Relaxed structures from a DFT study of TiI adsorbed on Si-terminated C54-TiSi2(111)

They can include metastable forms and reference structures, such as a clean host or a free molecule. Learned potentials proposed many of the starting structures, and made any amorphous part.

A slab (ISi48Ti25), relaxed in rev-vdW-DF2 with the first 30 atoms held:
74
Lattice="11.8869 0 0 -3.2621 11.4608 0 0 0 22.5" pbc="T T F"
Si 0.07 2.651 6
Si 6.014 2.651 6
Si 2.945 6.471 6
Si 8.889 6.471 6
Si -0.123 10.292 6
Si 5.82 10.292 6
Si 3.042 1.896 6.934
Si 8.986 1.896 6.934
Si -0.026 5.716 6.934
Si 5.917 5.716 6.934
Si 2.849 9.536 6.934
Si 8.792 9.536 6.934
Ti 5.072 0.384 7.256
Ti 11.016 0.384 7.256
Ti 2.004 4.204 7.256
Ti 7.947 4.204 7.256
Ti -1.065 8.024 7.256
Ti 4.879 8.024 7.256
Ti -0.968 3.448 8.19
Ti 4.975 3.448 8.19
Ti 1.907 7.269 8.19
Ti 7.85 7.269 8.19
Ti -1.162 11.089 8.19
Ti 4.782 11.089 8.19
Si 1.062 1.936 8.512
Si 7.005 1.936 8.512
Si 3.937 5.757 8.512
Si 9.88 5.757 8.512
Si 0.868 9.577 8.512
Si 6.812 9.577 8.512
Si 3.837 8.851 9.442
Si 4.005 1.219 9.462
Si 9.932 1.208 9.46
Si 0.915 5.014 9.456
Si 6.871 5.029 9.463
Si -2.142 8.848 9.462
Si 2.923 3.456 9.737
Si 8.866 3.455 9.74
Si -0.165 7.252 9.735
Si 5.812 7.27 9.744
Si 2.723 11.084 9.744
Si 8.667 11.094 9.726
Si -0.059 2.697 10.549
Si 5.899 2.707 10.542
Si 2.824 6.487 10.538
Si 8.769 6.516 10.541
Si -0.253 10.347 10.546
Si 5.688 10.32 10.519
Ti 1.785 8.793 10.942
Ti 7.738 8.824 11.134
Ti 2 1.191 11.163
Ti 7.926 1.162 11.154
Ti -1.058 5.021 11.151
Ti 4.868 5.017 11.161
Ti 4.929 0.44 11.912
Ti 10.869 0.456 11.884
Ti 1.859 4.268 11.903
Ti 7.801 4.282 11.903
Ti -1.173 8.111 11.917
Ti 4.722 8.107 11.888
Si 3.812 2.751 12.267
Si 9.746 2.759 12.262
Si 6.671 6.579 12.288
Si -2.342 10.384 12.263
Si 0.773 6.611 12.364
Si 3.537 10.356 12.421
Si 0.189 2.639 12.916
Si 6.14 2.613 12.904
Si 3.101 6.438 12.937
Si 9.016 6.462 12.899
Si 5.93 10.277 12.861
Si -0.038 10.29 12.954
Ti 1.904 8.747 13.624
I 2.027 8.743 16.204

A slab (ISi48Ti25, net moment 0.2 μB), relaxed in rev-vdW-DF2 with the first 30 atoms held:
74
Lattice="11.8869 0 0 -3.2621 11.4608 0 0 0 22.5" pbc="T T F"
Si 0.07 2.651 6
Si 6.014 2.651 6
Si 2.945 6.471 6
Si 8.889 6.471 6
Si -0.123 10.292 6
Si 5.82 10.292 6
Si 3.042 1.896 6.934
Si 8.986 1.896 6.934
Si -0.026 5.716 6.934
Si 5.917 5.716 6.934
Si 2.849 9.536 6.934
Si 8.792 9.536 6.934
Ti 5.072 0.384 7.256
Ti 11.016 0.384 7.256
Ti 2.004 4.204 7.256
Ti 7.947 4.204 7.256
Ti -1.065 8.024 7.256
Ti 4.879 8.024 7.256
Ti -0.968 3.448 8.19
Ti 4.975 3.448 8.19
Ti 1.907 7.269 8.19
Ti 7.85 7.269 8.19
Ti -1.162 11.089 8.19
Ti 4.782 11.089 8.19
Si 1.062 1.936 8.512
Si 7.005 1.936 8.512
Si 3.937 5.757 8.512
Si 9.88 5.757 8.512
Si 0.868 9.577 8.512
Si 6.812 9.577 8.512
Si 3.998 1.211 9.462
Si 9.919 1.201 9.452
Si 0.964 5.033 9.451
Si 6.849 5.037 9.451
Si -2.131 8.852 9.462
Si 3.792 8.85 9.459
Si 8.829 3.45 9.733
Si 2.939 3.452 9.749
Si -0.149 7.262 9.742
Si 5.794 7.284 9.733
Si 2.726 11.095 9.733
Si 8.668 11.092 9.736
Si -0.032 2.677 10.546
Si 5.902 2.711 10.528
Si 2.822 6.501 10.52
Si 8.73 6.514 10.512
Si -0.239 10.342 10.546
Si 5.691 10.333 10.553
Ti -1.109 4.98 10.977
Ti 7.94 1.192 11.142
Ti 4.866 5.004 11.143
Ti 1.997 1.192 11.162
Ti 1.79 8.802 11.152
Ti 7.753 8.83 11.159
Ti 10.886 0.434 11.905
Ti 4.933 0.456 11.899
Ti 1.855 4.289 11.9
Ti -1.17 8.095 11.912
Ti 4.727 8.099 11.883
Ti 7.857 4.291 12.004
Si 9.841 2.752 12.164
Si 3.791 2.755 12.294
Si 6.657 6.57 12.297
Si -2.311 10.388 12.269
Si 3.616 10.395 12.256
Si 0.663 6.52 12.452
Si 6.133 2.609 12.872
Si 3.066 6.454 12.861
Si 8.949 6.598 12.886
Si 0.021 10.262 12.911
Si 5.952 10.271 12.919
Si 0.239 2.616 12.965
Ti -1.076 4.92 13.566
I 8.756 4.046 15.143
